Relaxed surfaces of AuPZnS4 (I-4)

Miller indices refer to the conventional cell with roughly a = 5.3 Å, c = 9.8 Å. A slab's termination, or an adsorbate's site, needn't be the most stable one. Unless it was free, the lattice is the bulk crystal's, which may come from another functional.

A (101) slab (3 Au, 3 P, 12 S and 3 Zn atoms), relaxed in r2SCAN+rVV10 with the first 7 atoms held:
21
Lattice="5.3097 0 0 -2.6548 5.6024 0 0 0 27.5992" pbc="T T F"
S 4.253 1.291 11.786
Zn 0 5.258 12.307
S 1.233 3.451 13.149
P 0 1.828 13.476
S 1.056 0.122 13.958
S 4.076 2.45 15.01
Au 2.655 0.57 15.814
S -1.257 3.838 7.222
S 3.925 0.184 8.225
Zn 2.939 2.225 8.378
P -0.053 4.364 8.763
S 0.884 2.557 9.319
S -1.231 4.977 10.365
Au 2.602 2.952 10.985
S 1.575 4.38 16.512
Zn -0.014 2.7 17.002
S 1.247 0.906 17.816
P 2.627 4.929 18.214
S 3.616 3.105 18.657
Au 0.039 4.137 19.733
S 1.801 5.546 19.974

A (110) slab (8 Au, 8 P, 32 S and 8 Zn atoms), relaxed in r2SCAN+rVV10 with the first 22 atoms held:
56
Lattice="7.509 0 0 0 9.8669 0 0 0 29.238" pbc="T T F"
S 5.374 3.659 12.616
S 1.619 8.593 12.616
P 0 0 12.742
Au 3.755 0 12.742
Au 0 4.933 12.742
P 3.755 4.933 12.742
S 2.135 3.659 12.867
S 5.89 8.593 12.867
S 0.125 1.274 14.361
S 3.88 6.208 14.361
Zn 5.632 2.467 14.619
Zn 1.877 7.4 14.619
S 3.629 1.274 14.877
S 7.384 6.208 14.877
S 1.619 3.659 16.371
S 5.374 8.593 16.371
Au 0 0 16.496
P 3.755 0 16.496
P 0 4.933 16.496
Au 3.755 4.933 16.496
S 5.89 3.659 16.622
S 2.135 8.593 16.622
S 0.06 5.81 7.056
S 3.587 1.116 7.223
Zn 1.049 7.361 8.206
S 5.981 3.342 8.578
S 1.754 3.579 8.796
P 0.014 4.637 8.761
S 5.359 8.584 8.796
P 3.778 0.172 8.875
Au 7.487 9.427 9.301
Au 4.366 4.68 9.512
S 2.269 8.666 9.493
S 0.091 6.027 10.4
S 3.978 1.31 10.611
Zn 1.96 2.478 10.819
Zn 5.678 7.369 10.812
S 3.607 6.203 11.102
S 7.419 1.313 11.151
S 3.902 1.27 18.136
S 0.09 6.247 18.087
Zn 1.831 2.436 18.426
Zn 5.549 7.411 18.419
S 3.531 6.244 18.627
S 7.419 1.093 18.838
S 5.24 3.732 19.745
Au 3.143 9.613 19.726
Au 0.022 4.494 19.937
S 2.15 3.651 20.442
P 3.731 5.105 20.363
S 5.755 8.513 20.442
P 7.495 9.57 20.477
S 1.528 8.276 20.66
Zn 6.46 2.427 21.032
S 3.922 6.049 22.015
S 7.449 0.876 22.182

A (112) slab (4 Au, 4 P, 16 S and 4 Zn atoms), relaxed in r2SCAN+rVV10 with the first 10 atoms held:
28
Lattice="6.1996 0 0 0 7.509 0 0 0 26.1148" pbc="T T F"
Au 1.652 0 12.158
Zn 4.752 1.877 12.158
P 1.652 3.755 12.158
S 5.857 3.88 12.675
S 2.742 5.374 12.83
S 2.59 2.135 13.029
S 5.544 7.384 13.085
P 5.578 0 15.146
Au 5.578 3.755 15.146
Zn 2.478 5.632 15.146
S 4.109 7.398 7.065
P 3.946 0.017 8.963
S 1.962 0.359 9.607
Au 4.32 3.75 9.613
S 5.099 1.587 9.834
Zn 0.845 5.959 9.971
S 1.63 3.798 10.112
S 4.759 5.974 10.16
S 3.616 0.137 15.668
S 0.571 1.599 15.739
S 0.33 5.907 16.043
S 3.239 3.652 16.081
Zn 6.144 2.594 17.685
P 3.225 3.849 18.163
Au 3.882 7.446 18.372
S 4.275 2.173 18.946
S 1.326 3.944 18.852
S 4.328 5.292 19.053

A (001) slab (6 Au, 6 P, 24 S and 6 Zn atoms), relaxed in r2SCAN+rVV10 with the first 16 atoms held:
42
Lattice="7.509 0 0 0 7.509 0 0 0 29.0203" pbc="T T F"
Zn 5.632 1.877 12.043
Zn 1.877 5.632 12.043
S 2.135 0.125 13.236
S 1.619 3.629 13.236
S 5.89 3.88 13.236
S 5.374 7.384 13.236
Au 0 0 14.51
P 3.755 0 14.51
P 0 3.755 14.51
Au 3.755 3.755 14.51
S 3.88 1.619 15.785
S 7.384 2.135 15.785
S 0.125 5.374 15.785
S 3.629 5.89 15.785
Zn 1.877 1.877 16.977
Zn 5.632 5.632 16.977
S 1.667 0.014 8.244
S 6.092 0.113 8.2
S 5.171 3.641 8.2
S 2.087 3.74 8.244
Au 3.878 0.247 9.042
Au 7.385 3.508 9.042
Zn 5.632 5.632 9.194
P 0.19 0.177 9.586
P 3.564 3.578 9.586
S 0.17 1.754 10.904
S 3.584 2 10.904
S 3.874 5.209 10.859
S 7.39 6.055 10.859
S 2 3.924 18.116
S 1.754 7.339 18.116
S 6.055 0.12 18.161
S 5.209 3.635 18.161
P 3.578 3.944 19.434
P 0.177 7.319 19.434
Zn 5.632 1.877 19.827
Au 3.508 0.123 19.979
Au 0.247 3.631 19.979
S 0.114 1.417 20.82
S 3.641 2.337 20.82
S 3.74 5.421 20.777
S 0.014 5.842 20.777
